Relaxed structures: amorphous SiO2/HfO2 with an oxide layer of 50% B and 50% C

Each slab has the added oxide between SiO2 below and HfO2 above. Learned potentials melted, quenched and relaxed it. DFT then relaxed only its middle, for up to 12 steps.

A slab (B4C4Hf24O110Si24), relaxed in r2SCAN:
166
Lattice="10.5 0 0 0 10.5 0 0 0 30" pbc="T T F"
O 8.064 9.692 5.426
O 6.904 7.275 5.667
O 8.141 2.042 5.867
O 1.685 6.778 5.937
O 9.667 7.594 5.941
O 1.143 9.414 5.931
O 4.306 6.373 6.063
Si 8.178 8.204 6.131
O 1.596 1.596 6.245
O 2.412 4.269 6.305
Si 8.206 0.493 6.421
Si 0.683 7.931 6.465
O 10.346 3.455 6.62
Si 2.838 5.842 6.591
Si 5.647 7.048 6.719
Si 0.858 0.258 6.813
O 9.749 0.4 6.935
Si 1.409 3.101 6.878
Si 8.802 3.103 6.944
O 8.108 4.556 7.119
O 5.395 8.51 7.449
O 6.993 0.261 7.516
O 7.948 8.412 7.752
O 6.148 6.028 7.868
O 0.767 7.976 8.095
O 2.857 6.079 8.185
Si 6.639 9.309 8.184
O 8.52 2.298 8.34
O 1.36 10.481 8.336
Si 7.375 5.182 8.436
O 1.627 2.932 8.465
Si 0.899 9.18 9.186
O 3.922 3.959 9.385
O 6.852 3.969 9.37
O 8.476 5.907 9.364
Si 3.268 5.47 9.625
Si 7.718 2.656 9.678
Si 2.451 3.31 9.776
O 6.458 9.476 9.775
O 10.019 9.325 10.014
O 6.615 1.666 10.3
O 2.047 8.875 10.293
O 1.95 4.773 10.386
O 4.082 6.488 10.554
O 2.437 2.047 10.764
O 8.84 2.949 10.836
Si 8.25 6.342 10.912
O 7.066 7.382 10.953
O 9.65 7.02 11.402
Si 6.694 8.999 11.366
Si 9.713 8.642 11.464
Si 6.186 1.502 11.854
O 7.834 5.118 11.907
Si 2.034 9.032 11.908
Si 4.26 7.187 12.009
O 8.314 9.21 11.995
Si 3.078 1.477 12.126
O 5.262 8.41 12.061
O 4.632 1.898 12.198
Si 8.299 3.612 12.211
O 6.377 10.484 12.225
O 2.764 10.419 12.325
O 0.489 9.019 12.429
O 2.82 7.763 12.523
O 7.094 2.61 12.722
O 9.803 1.016 12.817
O 4.633 5.975 13.07
O 9.488 3.749 13.302
O 2.278 2.228 13.351
C 9.134 0.525 13.605
B 2.402 3.353 14.053
O 3.704 3.756 14.45
O 8.52 0.069 14.498
O 1.382 4.128 14.476
Si 4.474 5.29 14.476
Si 10.259 4.032 14.661
O 5.783 4.669 15.205
O 9.845 5.396 15.432
O 7.423 6.766 15.397
O 6.358 8.779 15.411
O 3.531 6.189 15.482
O 6.34 1.538 15.616
O 9.924 2.79 15.641
C 7.304 7.981 15.653
Hf 5.148 2.986 16.001
Hf 7.235 0 16.372
O 1.485 0.827 16.387
O 8.336 8.508 16.357
B 3.149 5.72 16.699
O 3.76 1.655 16.822
Hf 9.098 6.533 16.792
B 2.657 0.799 17.008
Hf 10.383 1.767 17.176
O 3.861 4.595 17.189
O 8.774 0.611 17.331
O 2.21 6.286 17.493
O 10.462 7.804 17.915
O 5.925 2.951 18.056
O 7.704 6.104 18.113
O 2.974 10.459 18.086
O 6.272 10.321 18.223
O 1.21 2.76 18.266
O 10.179 5.345 18.32
O 9.061 3.19 18.473
C 10.1 8.869 18.579
O 0.365 9.856 18.659
Hf 4.693 1.077 18.804
Hf 4.844 4.415 18.906
B 9.383 4.433 18.956
O 5.299 6.578 19
O 8.953 8.806 19.167
Hf 1.285 6.307 19.263
C 4.136 6.981 19.471
O 3.791 2.929 19.581
O 3.799 8.158 19.56
O 3.376 5.949 19.759
Hf 1.869 2.802 20.046
Hf 7.255 6.337 19.991
Hf 2.159 9.832 19.967
Hf 7.481 10.048 19.969
Hf 7.756 2.719 20.061
O 8.741 1.078 20.21
O 8.749 4.725 20.16
O 3.788 0.398 20.345
O 6.241 1.274 20.375
O 1.105 4.628 20.439
O 6.226 4.565 20.438
O 1.154 7.997 20.387
O 1.127 1.016 20.537
O 6.681 8.192 20.515
O 2.262 2.85 22.155
O 7.518 2.847 22.163
O 2.267 6.346 22.155
O 7.518 6.34 22.16
O 2.262 9.843 22.154
O 7.512 9.849 22.162
O 4.988 2.846 22.348
O 10.232 9.846 22.346
O 10.238 2.85 22.359
O 4.99 6.346 22.356
O 10.239 6.349 22.352
O 4.986 9.849 22.357
Hf 0.848 1.096 22.635
Hf 6.103 1.098 22.646
Hf 0.853 4.6 22.64
Hf 6.105 4.595 22.643
Hf 0.852 8.1 22.637
Hf 6.101 8.097 22.643
Hf 3.515 2.845 23.739
Hf 8.766 2.847 23.75
Hf 3.514 6.345 23.742
Hf 8.768 6.346 23.744
Hf 3.512 9.846 23.741
Hf 8.766 9.845 23.743
O 2.216 1.096 24.107
O 7.469 1.1 24.122
O 2.217 4.601 24.117
O 7.469 4.596 24.121
O 2.219 8.098 24.112
O 7.471 8.096 24.113
O 4.657 1.101 24.167
O 9.91 1.092 24.163
O 4.659 4.592 24.162
O 9.912 4.601 24.168
O 4.66 8.095 24.167
O 9.913 8.099 24.165

A slab (B4C4Hf24O110Si24), relaxed in r2SCAN:
166
Lattice="10.5 0 0 0 10.5 0 0 0 30" pbc="T T F"
O 3.106 8.949 5.353
O 0.48 10.253 5.382
O 5.95 8.423 5.504
O 4.925 0.256 5.833
O 8.492 9.428 5.941
Si 4.584 9.181 6.031
O 8.967 1.576 6.082
Si 1.683 9.349 6.076
O 7.892 6.78 6.179
Si 9.61 0.079 6.26
Si 7.364 8.308 6.348
O 0.907 7.991 6.469
O 6.48 2.259 6.596
O 8.209 4.13 6.772
O 10.202 5.732 6.892
Si 5.309 1.259 7.037
Si 8.014 2.541 7.004
Si 8.597 5.654 7.123
O 3.987 2.076 7.406
O 2.145 10.183 7.388
Si 0.682 6.831 7.548
O 4.511 8.769 7.625
O 10.131 0.107 7.818
O 2.105 6.207 7.919
O 7.072 8.589 7.931
O 5.833 0.377 8.3
Si 1.116 0.447 8.381
O 1.533 2.036 8.366
O 8.243 2.182 8.576
Si 3.064 2.583 8.604
Si 5.747 9.278 8.57
O 3.358 4.165 8.672
O 8.265 6.064 8.673
O 0.012 7.313 8.952
Si 2.675 5.5 9.239
Si 9.09 7.007 9.7
O 1.215 10.13 9.785
O 3.562 1.841 10.02
O 5.603 8.723 10.016
Si 8.686 2.346 10.111
O 3.857 6.276 10.064
O 1.462 5.47 10.313
O 8.505 8.293 10.513
O 9.384 0.957 10.552
O 9.731 3.531 10.589
O 9.161 6.014 10.932
O 7.409 2.562 11.106
Si 1.425 9.623 11.311
Si 3.863 1.079 11.438
O 1.234 7.97 11.486
O 5.224 0.177 11.585
Si 5.338 9.066 11.56
Si 9.584 4.72 11.719
Si 1.367 6.315 11.731
Si 4.063 6.537 11.664
O 2.767 10.424 11.744
O 4.09 8.133 11.954
Si 9.465 0.519 12.117
Si 8.105 8.426 12.117
O 5.281 5.673 12.251
O 0.378 10.307 12.345
O 6.518 8.361 12.367
O 0.348 5.328 12.549
O 2.753 6.087 12.502
O 8.351 9.963 12.514
O 4.02 2.188 12.607
Si 7.824 2.78 12.679
O 8.439 4.293 12.808
O 9.101 1.818 13.03
O 8.76 7.425 13.181
O 6.546 2.498 13.572
B 5.421 5.316 13.584
Si 4.949 2.68 13.84
O 1.426 2.611 14.139
O 4.714 4.25 14.087
O 6.275 6.007 14.352
Hf 8.048 6.584 14.838
C 1.12 1.799 14.911
O 5.346 9.969 15.123
O 4.7 1.816 15.191
O 10.469 6.712 15.173
B 5.346 0.71 15.664
O 0.818 0.988 15.684
C 0.637 5.88 15.662
O 8.473 4.895 15.831
O 1.321 5.073 16.111
O 7.468 7.946 16.103
O 4.405 7.671 16.601
Hf 6.008 9.027 16.779
O 6.032 0.711 16.893
B 7.898 4.475 16.968
O 7.068 3.441 17.18
C 3.526 8.312 17.266
O 2.323 7.952 17.387
O 3.965 9.421 17.823
O 10.063 6.844 18.024
O 8.121 5.26 18.139
Hf 6.432 2.041 18.451
B 8.97 6.326 18.543
O 6.74 9.214 18.76
Hf 1.236 7.507 19.138
O 8.02 1.531 19.323
O 4.859 1.102 19.507
O 1.582 5.69 19.549
O 5.235 6.251 19.515
O 1.805 0.501 19.567
O 8.397 6.702 19.751
Hf 3.497 10.128 19.845
O 5.716 3.441 19.853
Hf 6.88 5.162 20.044
C 6.63 9.106 20.026
O 2.985 8.191 20.163
O 0.08 8.411 20.443
O 5.431 9.042 20.556
O 0.274 3.2 20.785
O 7.626 9.037 20.797
O 8.081 3.938 20.995
Hf 4.614 7.089 21.117
Hf 1.402 1.623 21.17
Hf 8.508 2.072 21.207
Hf 4.798 2.236 21.248
O 2.905 3.175 21.203
Hf 1.465 4.777 21.241
Hf 9.108 7.622 21.361
O 3.365 0.647 21.681
O 6.649 1.34 21.742
O 6.533 6.212 21.726
O 10.13 0.837 21.761
O 3.197 5.875 21.792
O 10.268 5.985 21.782
O 1.446 2.096 23.393
O 4.947 2.096 23.396
O 8.448 2.097 23.396
O 1.449 7.348 23.402
O 4.948 7.344 23.399
O 8.451 7.348 23.399
O 1.451 4.821 23.591
O 4.95 4.817 23.593
O 8.451 4.821 23.596
O 1.451 10.069 23.594
O 4.951 10.067 23.59
O 8.449 10.069 23.593
Hf 3.201 0.682 23.876
Hf 6.701 0.684 23.879
Hf 10.199 0.684 23.877
Hf 3.201 5.934 23.881
Hf 6.7 5.933 23.881
Hf 10.2 5.936 23.884
Hf 1.45 3.346 24.979
Hf 4.949 3.345 24.982
Hf 8.45 3.345 24.982
Hf 1.449 8.598 24.986
Hf 4.95 8.596 24.983
Hf 8.449 8.597 24.983
O 3.2 2.05 25.347
O 10.2 2.051 25.349
O 6.701 2.05 25.353
O 3.2 4.492 25.406
O 6.699 4.491 25.408
O 10.203 4.491 25.406
O 3.201 7.301 25.355
O 6.7 7.301 25.352
O 10.199 7.302 25.357
O 3.201 9.743 25.407
O 6.698 9.742 25.407
O 10.199 9.744 25.406

A slab (B4C4Hf24O110Si24), relaxed in r2SCAN:
166
Lattice="10.5 0 0 0 10.5 0 0 0 30" pbc="T T F"
O 5.563 3.87 5.496
O 8.309 4.967 5.511
O 2.836 3.386 5.731
O 0.028 6.51 5.77
O 0.514 9.245 5.886
O 0.252 3.848 5.994
O 1.137 1.319 6.188
Si 7.028 4.199 6.198
Si 9.777 5.136 6.232
O 6.629 0.207 6.391
O 9.182 0.542 6.41
O 7.637 2.713 6.406
Si 4.324 3.213 6.372
O 4.456 1.588 6.501
Si 1.472 2.885 6.467
O 4.326 9.26 6.55
Si 0.607 7.782 6.6
Si 0.201 0.11 6.721
Si 5.103 0.162 6.943
Si 7.81 1.194 6.906
O 2.194 7.564 6.918
O 6.644 5.121 7.493
Si 3.623 8.075 7.489
O 4.559 6.758 7.702
O 4.365 4.037 7.795
O 9.522 5.233 7.819
O 10.154 7.907 7.923
O 1.792 2.909 8.058
Si 5.218 5.362 8.261
O 0.399 10.289 8.342
O 7.838 1.337 8.508
O 5.194 0.178 8.55
O 3.38 8.829 8.914
Si 10.381 8.952 9.155
Si 9.856 4.786 9.335
Si 1.999 3.245 9.615
O 8.88 3.526 9.598
Si 4.393 9.814 9.626
O 0.947 4.513 9.703
Si 7.8 2.336 9.811
O 5.336 5.707 9.832
O 6.251 2.859 9.969
O 9.027 9.323 10.035
O 3.565 3.357 10.162
O 9.497 6.029 10.288
O 0.735 8.084 10.27
O 5.492 8.931 10.38
O 3.499 0.198 10.612
O 1.386 2.112 10.604
Si 4.991 3.1 10.985
Si 10.433 6.98 11.212
O 8.237 1.707 11.25
Si 4.9 5.855 11.4
O 3.303 5.971 11.598
Si 8.766 9.181 11.662
O 4.91 1.837 12.003
O 5.316 4.382 11.95
Si 5.728 8.734 11.954
Si 3.891 0.584 12.13
Si 1.509 2.298 12.217
O 0.816 6.069 12.168
O 5.561 7.126 12.192
O 9.399 7.787 12.156
O 7.239 9.216 12.202
O 9.551 10.358 12.438
Si 9.113 1.407 12.592
O 2.098 3.768 12.562
Si 2.197 5.399 12.644
O 4.677 9.761 12.733
O 2.514 1.132 12.816
O 0.004 2.232 12.788
O 1.69 8.56 13.612
O 8.298 1.691 13.96
O 2.479 5.804 14.159
C 1.248 9.428 14.247
O 0.81 10.299 14.872
O 0.834 4.014 15.489
O 5.984 10.341 15.518
B 10.112 4.745 15.612
O 3.704 9.912 15.635
C 4.837 10.145 15.591
O 8.928 4.159 15.664
O 6.522 5.559 15.687
O 10.457 6.094 15.766
Hf 8.445 1.906 15.875
C 0.992 2.733 15.988
O 4.365 5.54 16.011
O 10.487 2.003 16.096
Hf 2.343 5.718 16.114
C 5.471 6.158 16.094
O 9.443 8.281 16.194
O 2.151 2.434 16.283
O 6.685 2.83 16.294
O 8.628 0.039 16.491
B 9.519 6.941 16.464
O 5.57 7.322 16.632
O 4.533 1.956 16.875
O 2.498 7.414 16.888
B 8.718 9.25 16.878
B 5.524 2.802 17.015
Hf 7.518 4.7 17.27
O 8.766 6.295 17.352
O 2.151 4.555 17.896
O 8.539 3.105 17.997
O 5.409 3.857 17.986
O 8.062 8.904 18.077
Hf 3.164 2.679 18.241
O 4.868 9.244 18.396
O 1.613 9.574 18.36
Hf 6.234 7.768 18.577
Hf 2.89 8.113 18.714
O 6.84 5.825 18.857
O 1.642 1.906 19.105
O 4.588 6.764 19.371
O 4.278 1.65 19.563
O 1.673 6.759 19.584
O 9.76 1.006 19.696
O 7.129 0.945 19.81
Hf 1.469 4.893 19.846
Hf 5.149 0.037 19.938
Hf 1.251 0.121 19.902
Hf 8.556 2.627 19.879
Hf 5.268 4.887 19.855
Hf 8.525 9.914 19.881
O 3.335 4.074 20.199
O 10.232 3.831 20.348
O 6.743 8.845 20.336
O 6.829 3.689 20.441
O 10.284 9.133 20.427
O 3.241 9.434 20.41
O 1.549 5.083 22.043
O 5.048 5.082 22.043
O 8.55 5.087 22.049
O 1.54 10.333 22.03
O 5.045 10.33 22.029
O 8.543 10.334 22.03
O 1.544 2.556 22.235
O 5.047 2.555 22.232
O 8.546 2.559 22.238
O 1.548 7.803 22.227
O 5.046 7.801 22.228
O 8.547 7.806 22.236
Hf 3.296 3.671 22.523
Hf 6.796 3.674 22.529
Hf 10.297 3.674 22.531
Hf 3.297 8.919 22.51
Hf 6.795 8.919 22.514
Hf 10.298 8.921 22.512
Hf 1.543 1.081 23.618
Hf 5.044 1.081 23.617
Hf 8.543 1.081 23.619
Hf 1.55 6.337 23.625
Hf 5.047 6.335 23.626
Hf 8.549 6.338 23.632
O 3.294 2.229 24.047
O 3.299 5.04 23.998
O 6.797 5.04 24.004
O 10.304 5.04 24.007
O 3.298 7.485 24.046
O 6.795 7.483 24.047
O 10.301 7.484 24.045
O 3.294 10.288 23.981
O 6.793 10.287 23.986
O 10.292 10.286 23.987
O 6.793 2.228 24.051
O 10.294 2.228 24.052

A slab (B4C4Hf24O110Si24), relaxed in r2SCAN:
166
Lattice="10.5 0 0 0 10.5 0 0 0 30" pbc="T T F"
O 8.124 0.929 5.473
O 7.974 6.078 5.617
O 0.269 1.223 5.745
O 9.106 3.44 5.674
O 7.489 8.835 5.69
O 5.513 0.102 5.787
Si 9.298 1.867 6.112
Si 7.098 10.354 6.135
O 2.879 0.58 6.286
O 4.642 2.486 6.378
Si 8.251 4.642 6.396
O 5.643 7.14 6.411
Si 7.268 7.373 6.371
O 6.774 4.021 6.596
O 4.247 4.987 6.633
O 1.047 9.253 6.55
Si 1.318 0.357 6.666
Si 4.408 0.924 6.67
O 2.831 7.26 6.729
Si 5.257 3.793 7.065
Si 4.265 6.544 7.053
Si 1.547 7.996 7.456
O 7.22 0.104 7.747
O 9.171 1.807 7.732
O 0.276 7.023 7.739
O 9.016 5.047 7.785
O 8.074 7.434 7.804
O 1.049 0.831 8.203
O 4.71 0.629 8.26
Si 9.333 6.546 8.359
O 5.75 8.758 8.563
O 5.366 3.629 8.677
O 4.401 6.579 8.675
Si 6.03 10.327 8.801
Si 10.263 1.562 8.884
O 2.059 8.61 8.864
O 2.837 3.448 9.237
O 0.201 3.072 9.299
Si 5.116 7.692 9.579
Si 4.32 3.53 9.877
O 9.36 6.613 9.989
Si 1.488 3.542 10.113
O 9.742 0.74 10.176
O 6.403 0.066 10.351
Si 2.506 8.787 10.396
O 6.233 7.044 10.522
O 4.09 8.514 10.519
O 1.372 5.064 10.606
O 4.553 2.236 10.832
O 4.438 4.819 10.847
O 2.202 10.292 10.901
O 1.637 2.481 11.332
O 1.815 7.652 11.291
O 8.794 4.552 11.515
Si 9.184 6.125 11.545
Si 9.457 0.882 11.781
Si 1.556 6.15 11.806
Si 1.852 0.988 11.928
Si 6.637 10.312 11.95
O 8.901 2.331 12.123
Si 6.449 7.246 12.117
O 8.247 10.396 12.219
O 8.016 6.917 12.346
Si 4.543 2.007 12.438
Si 4.323 5.052 12.443
O 0.059 6.273 12.419
B 9.026 3.632 12.5
O 6.201 8.827 12.461
O 0.385 0.611 12.564
O 5.795 0.995 12.742
O 2.802 5.606 12.728
O 3.155 1.234 12.903
O 5.452 6.16 12.857
O 4.579 3.535 13.109
O 9.333 3.959 13.773
O 3.945 8.266 14.709
O 9.427 8.372 14.672
O 1.58 10.197 15.18
C 1.845 0.753 15.539
O 9.083 1.81 15.527
Hf 9.654 3.952 15.708
O 3.453 5.063 15.659
O 0.633 5.193 15.764
C 4.365 8.066 15.817
C 9.35 8.052 15.782
B 8.396 0.874 15.942
O 2.106 1.828 15.941
C 4.407 4.465 15.979
O 5.213 7.147 16.227
O 5.318 3.831 16.281
O 7.65 10.405 16.339
O 8.096 4.866 16.481
O 9.255 7.766 16.907
O 4.013 8.821 16.912
O 1.715 7.603 17.133
Hf 1.768 5.699 17.261
O 10.487 3.153 17.457
B 7.575 5.027 17.713
B 7.549 9.99 17.706
O 2.597 3.951 18.088
O 6.667 9.038 18.082
O 0.885 0.208 18.211
O 6.717 5.979 18.187
Hf 2.288 9.142 18.207
O 3.359 0.589 18.258
Hf 5.108 7.556 18.31
Hf 2.006 2.072 18.374
O 3.729 6.092 18.602
O 8.298 0.026 18.663
O 8.018 4.21 18.778
O 0.324 5.623 18.757
Hf 9.973 3.833 19.26
O 3.849 8.867 19.428
O 0.858 8.487 19.704
O 0.503 2.197 19.854
O 3.435 2.437 19.923
Hf 3.631 4.525 19.942
O 6.181 7.516 20.134
Hf 7.414 9.167 20.134
Hf 0.274 0.131 20.162
Hf 3.982 0.41 20.235
O 8.746 7.428 20.188
Hf 7.274 5.817 20.272
Hf 0.129 6.79 20.442
O 5.559 4.798 20.713
O 9.238 4.994 20.829
O 1.967 5.064 20.793
O 5.803 10.257 20.756
O 2.14 10.417 20.815
O 9.096 9.986 20.917
O 0.358 0.961 22.466
O 3.857 0.968 22.463
O 7.358 0.968 22.465
O 0.361 6.211 22.47
O 3.858 6.219 22.468
O 7.357 6.22 22.47
O 0.36 3.685 22.661
O 3.859 3.693 22.664
O 7.362 3.694 22.658
O 0.358 8.935 22.651
O 3.859 8.942 22.665
O 7.357 8.942 22.663
Hf 5.61 4.811 22.949
Hf 2.107 10.055 22.945
Hf 9.109 10.057 22.946
Hf 2.108 4.806 22.953
Hf 9.112 4.808 22.952
Hf 5.608 10.058 22.95
Hf 3.857 2.22 24.049
Hf 7.359 2.224 24.047
Hf 0.358 7.472 24.05
Hf 0.358 2.217 24.051
Hf 3.858 7.47 24.054
Hf 7.358 7.474 24.055
O 2.107 0.925 24.417
O 5.605 0.93 24.42
O 9.107 0.927 24.418
O 2.111 6.178 24.424
O 5.606 6.179 24.422
O 9.109 6.18 24.423
O 2.106 3.367 24.481
O 5.611 3.37 24.473
O 9.109 3.369 24.478
O 2.103 8.62 24.476
O 5.609 8.621 24.482
O 9.112 8.622 24.474

A slab (B4C4Hf24O110Si24), relaxed in r2SCAN:
166
Lattice="10.5 0 0 0 10.5 0 0 0 29" pbc="T T F"
O 7.371 4.934 5.033
O 4.651 5.591 5.005
O 2.756 3.813 5.241
O 6.246 7.569 5.219
O 1.428 1.684 5.28
O 9.384 2.866 5.274
O 9.777 0.232 5.544
Si 6.162 5.963 5.522
O 4.251 1.66 5.707
Si 10.389 1.69 5.848
Si 3.29 5.213 5.823
O 2.093 6.323 5.835
O 6.211 10.37 5.845
Si 2.782 2.344 5.929
O 6.855 2.518 5.884
Si 8.045 3.649 5.861
O 8.3 8.687 5.993
O 0.492 8.458 6.183
Si 6.706 8.83 6.165
Si 5.757 1.38 6.32
Si 9.676 9.382 6.428
Si 1.117 7.121 6.874
O 6.214 5.723 7.127
O 8.59 4.231 7.301
O 3.717 4.89 7.353
O 10.267 6.33 7.36
O 10.495 1.789 7.48
O 2.528 2.356 7.547
O 6.161 8.542 7.662
O 5.701 1.542 7.933
O 9.468 9.701 7.999
Si 9.78 4.975 8.126
O 2.06 7.514 8.145
O 0.676 4.146 8.165
Si 5.046 5.304 8.159
Si 1.121 2.605 8.321
O 4.64 6.695 8.885
O 5.607 4.09 8.998
Si 5.232 8.214 8.958
O 4.083 9.397 8.972
Si 5.581 2.498 9.218
O 1.448 10.105 9.26
Si 10.341 9.795 9.394
O 9.375 5.122 9.678
Si 1.604 7.35 9.703
O 1.207 2.218 9.869
O 4.179 2.158 9.924
O 0.008 8.118 9.944
Si 2.883 9.689 10.025
O 6.814 2.194 10.188
O 1.343 5.865 10.184
O 5.962 8.156 10.372
O 9.576 0.063 10.572
O 2.552 8.213 10.643
Si 10.492 5.228 10.874
O 3.298 0.16 11.231
O 6.758 10.344 11.304
Si 3.905 1.668 11.437
O 8.259 8.22 11.404
Si 1.211 2.546 11.469
Si 9.773 7.838 11.55
Si 6.772 1.406 11.607
O 0.4 3.915 11.647
Si 6.742 8.772 11.64
O 9.896 6.293 11.888
O 2.723 2.594 12.032
Si 9.477 0.743 12.139
O 8.229 1.77 12.204
O 4.816 4.942 12.152
O 0.424 1.416 12.268
O 5.3 1.758 12.26
O 0.23 8.732 12.437
C 5.426 4.538 13.06
O 6.198 8.446 13.084
O 2.033 6.434 13.186
O 9.254 10.235 13.382
B 10.074 9.133 13.643
O 6.05 4.133 13.947
C 2.665 5.984 14.052
O 8.339 5.884 14.464
O 6.736 0.539 14.664
O 10.111 8.431 14.719
O 9.614 2.106 14.926
O 3.323 5.526 14.889
C 7.382 6.318 14.931
Hf 6.08 9.259 14.98
O 4.074 2.243 15.319
O 0.254 4.12 15.441
O 6.394 6.774 15.369
B 0.168 2.756 15.484
O 4.332 9.245 15.798
Hf 8.287 0.993 15.898
O 1.176 2.038 16.11
O 0.283 6.314 16.277
O 7.576 9.113 16.265
C 4.393 2.252 16.422
B 0.686 5.035 16.4
O 0.08 10.402 16.382
B 1.096 0.758 16.611
O 7.43 2.576 16.596
Hf 0.071 8.216 16.72
O 1.868 8.359 17.326
O 1.519 4.655 17.421
O 2.145 0.469 17.51
O 4.719 2.273 17.546
Hf 3.587 9.249 17.662
O 5.487 5.034 17.785
O 8.585 5.126 17.807
O 8.543 0.442 17.905
Hf 7.063 3.938 18.017
O 5.612 10.207 17.974
O 9.301 8.016 18.309
Hf 7.45 9.164 18.304
O 4.322 7.727 18.558
O 0.177 2.507 19.211
O 6.966 7.478 19.233
Hf 1.732 4.312 19.299
O 7.031 2.356 19.355
O 2.843 2.653 19.436
Hf 5.196 6.201 19.364
Hf 8.759 6.272 19.38
Hf 5.473 1.008 19.464
Hf 1.754 1.06 19.471
Hf 9.038 1.429 19.559
O 3.571 10.467 19.745
O 7.072 5.055 19.943
O 3.47 5.202 19.929
O 10.469 0.022 19.957
O 10.48 5.215 19.95
O 7.079 10.357 20.001
O 1.77 1.108 21.593
O 5.264 1.106 21.587
O 8.773 1.109 21.585
O 1.77 6.356 21.59
O 5.267 6.357 21.59
O 8.771 6.36 21.587
O 1.768 3.834 21.783
O 5.265 3.835 21.779
O 8.767 3.837 21.78
O 1.77 9.083 21.781
O 5.266 9.085 21.785
O 8.77 9.089 21.781
Hf 0.017 4.954 22.073
Hf 3.516 4.955 22.075
Hf 7.016 4.954 22.073
Hf 0.021 10.205 22.074
Hf 3.517 10.204 22.079
Hf 7.018 10.203 22.073
Hf 1.767 2.37 23.175
Hf 5.266 2.369 23.169
Hf 8.767 2.368 23.168
Hf 1.768 7.619 23.173
Hf 5.267 7.618 23.174
Hf 8.769 7.621 23.17
O 0.018 1.08 23.545
O 3.519 1.081 23.547
O 7.019 1.079 23.538
O 0.018 6.331 23.541
O 3.517 6.329 23.545
O 7.019 6.33 23.542
O 0.015 3.521 23.599
O 3.517 3.522 23.601
O 7.015 3.519 23.595
O 0.018 8.772 23.599
O 3.516 8.771 23.605
O 7.018 8.77 23.598

A slab (B4C4Hf24O110Si24), relaxed in r2SCAN:
166
Lattice="10.5 0 0 0 10.5 0 0 0 30" pbc="T T F"
O 0.847 8.879 5.394
O 0.932 1.259 5.609
O 0.265 6.257 5.72
O 2.784 7.264 5.736
Si 1.23 7.497 6.164
Si 0.783 10.255 6.245
O 1.045 3.868 6.314
O 5.348 8.243 6.346
O 8.918 4.305 6.383
O 4.71 5.647 6.473
Si 10.377 4.962 6.627
Si 4.135 7.156 6.593
Si 1.398 2.364 6.738
O 9.794 10.191 6.841
O 8.168 1.87 6.964
O 2.973 2.084 7.04
O 4.761 0.127 7.13
O 6.418 3.913 7.161
Si 7.937 3.423 7.338
O 7.31 9.97 7.346
O 2.071 10.156 7.263
Si 5.804 9.42 7.414
Si 8.584 0.428 7.588
Si 3.33 0.616 7.669
Si 5.347 4.935 7.789
O 1.03 7.616 7.793
O 0.608 2.029 8.119
O 10.328 5.417 8.19
O 3.703 7.353 8.152
O 4.253 4.157 8.698
O 5.888 6.121 8.811
O 8.192 3.64 8.911
O 5.713 8.797 8.918
Si 0.256 6.779 8.958
O 9.165 0.664 9.11
Si 4.938 7.411 9.208
O 3.46 0.611 9.277
Si 10.459 1.577 9.548
O 9.669 7.76 9.639
O 1.266 6.359 10.135
Si 3.996 3.833 10.311
O 1.051 0.859 10.423
Si 8.613 3.707 10.437
O 9.922 2.788 10.505
O 2.415 4.079 10.628
Si 4.145 0.738 10.719
O 4.479 7.41 10.739
O 4.41 2.359 10.839
O 8.883 5.26 10.779
O 5.67 0.084 10.869
O 8.4 9.54 10.989
Si 9.678 8.507 11.1
O 4.823 4.892 11.279
Si 1.692 5.359 11.317
O 0.589 9.156 11.484
O 7.532 3.268 11.638
Si 6.952 9.906 11.579
O 3.097 0.037 11.724
Si 1.39 0.105 11.858
Si 4.278 6.301 11.899
Si 9.487 5.738 12.207
O 9.376 7.339 12.243
O 0.453 5.083 12.304
O 2.738 6.133 12.266
O 6.574 8.494 12.265
O 7.303 0.526 12.73
O 0.97 0.712 13.212
Si 7.529 3.766 13.181
O 4.925 6.849 13.287
O 8.633 4.946 13.361
Si 6.084 7.896 13.646
O 2.633 3.189 13.655
B 7.395 1.122 13.864
C 3.277 2.298 14.015
O 6.294 4.317 14.047
O 7.91 2.372 14.142
O 4.004 1.471 14.408
O 5.633 9.376 14.409
O 7.067 7.201 14.675
O 6.969 0.554 15.128
C 6.179 9.975 15.397
Hf 6.853 5.465 15.642
O 9.826 0.988 15.922
O 3.503 4.974 15.995
O 8.713 5.307 16.159
C 0.529 0.919 16.398
Hf 8.148 2.035 16.465
O 1.187 1.991 16.636
O 6.031 9.694 16.568
O 6.742 3.455 16.826
O 1.005 10.28 16.755
C 3.799 4.464 16.981
O 5.879 6.407 17.112
O 9.424 3.351 17.308
B 9.161 4.716 17.274
B 5.968 7.467 17.932
O 4.148 3.924 17.961
O 7.489 1.153 18.118
O 1.396 4.74 18.138
O 2.078 7.996 18.374
O 4.867 8.223 18.359
O 4.948 1.095 18.493
Hf 0.791 2.909 18.514
O 9.313 5.369 18.46
O 7.152 8.012 18.459
O 10.049 8.117 18.621
O 10.259 1.004 18.673
Hf 0.865 9.666 18.738
Hf 6.056 2.855 18.827
Hf 6.132 9.926 18.78
Hf 0.926 6.44 19.019
O 2.277 2.125 19.407
O 6.523 4.843 19.369
Hf 3.496 8.016 19.981
O 2.467 9.884 19.978
Hf 3.704 1.091 20.14
Hf 8.898 1.102 20.07
O 7.669 2.766 20.061
B 6.279 5.97 20.11
Hf 8.696 8.111 20.091
O 7.668 9.951 20.085
Hf 8.576 4.641 20.215
O 10.139 3.086 20.334
O 2.288 6.538 20.403
O 4.978 2.694 20.513
O 5.107 6.534 20.451
O 4.994 9.832 20.477
O 10.149 9.807 20.547
O 10.032 6.37 20.585
O 7.493 6.452 20.612
O 3.75 1.153 22.201
O 8.998 1.151 22.197
O 3.745 4.644 22.203
O 8.995 4.644 22.205
O 3.749 8.143 22.204
O 8.997 8.141 22.203
O 1.023 1.147 22.398
O 6.274 1.146 22.393
O 1.021 4.646 22.406
O 6.272 4.645 22.4
O 1.023 8.143 22.401
O 6.273 8.144 22.398
Hf 5.157 2.895 22.686
Hf 10.408 2.895 22.69
Hf 5.158 6.393 22.687
Hf 10.408 6.395 22.693
Hf 5.161 9.896 22.687
Hf 10.411 9.896 22.684
Hf 2.495 1.146 23.785
Hf 7.745 1.146 23.782
Hf 2.494 4.644 23.79
Hf 7.743 4.644 23.788
Hf 2.494 8.144 23.788
Hf 7.743 8.144 23.786
O 1.345 2.894 24.217
O 3.786 2.895 24.159
O 6.595 2.894 24.211
O 9.037 2.894 24.162
O 1.345 6.397 24.221
O 3.785 6.394 24.158
O 6.595 6.396 24.214
O 9.035 6.395 24.163
O 1.348 9.896 24.211
O 3.788 9.897 24.157
O 6.598 9.897 24.211
O 9.037 9.898 24.152
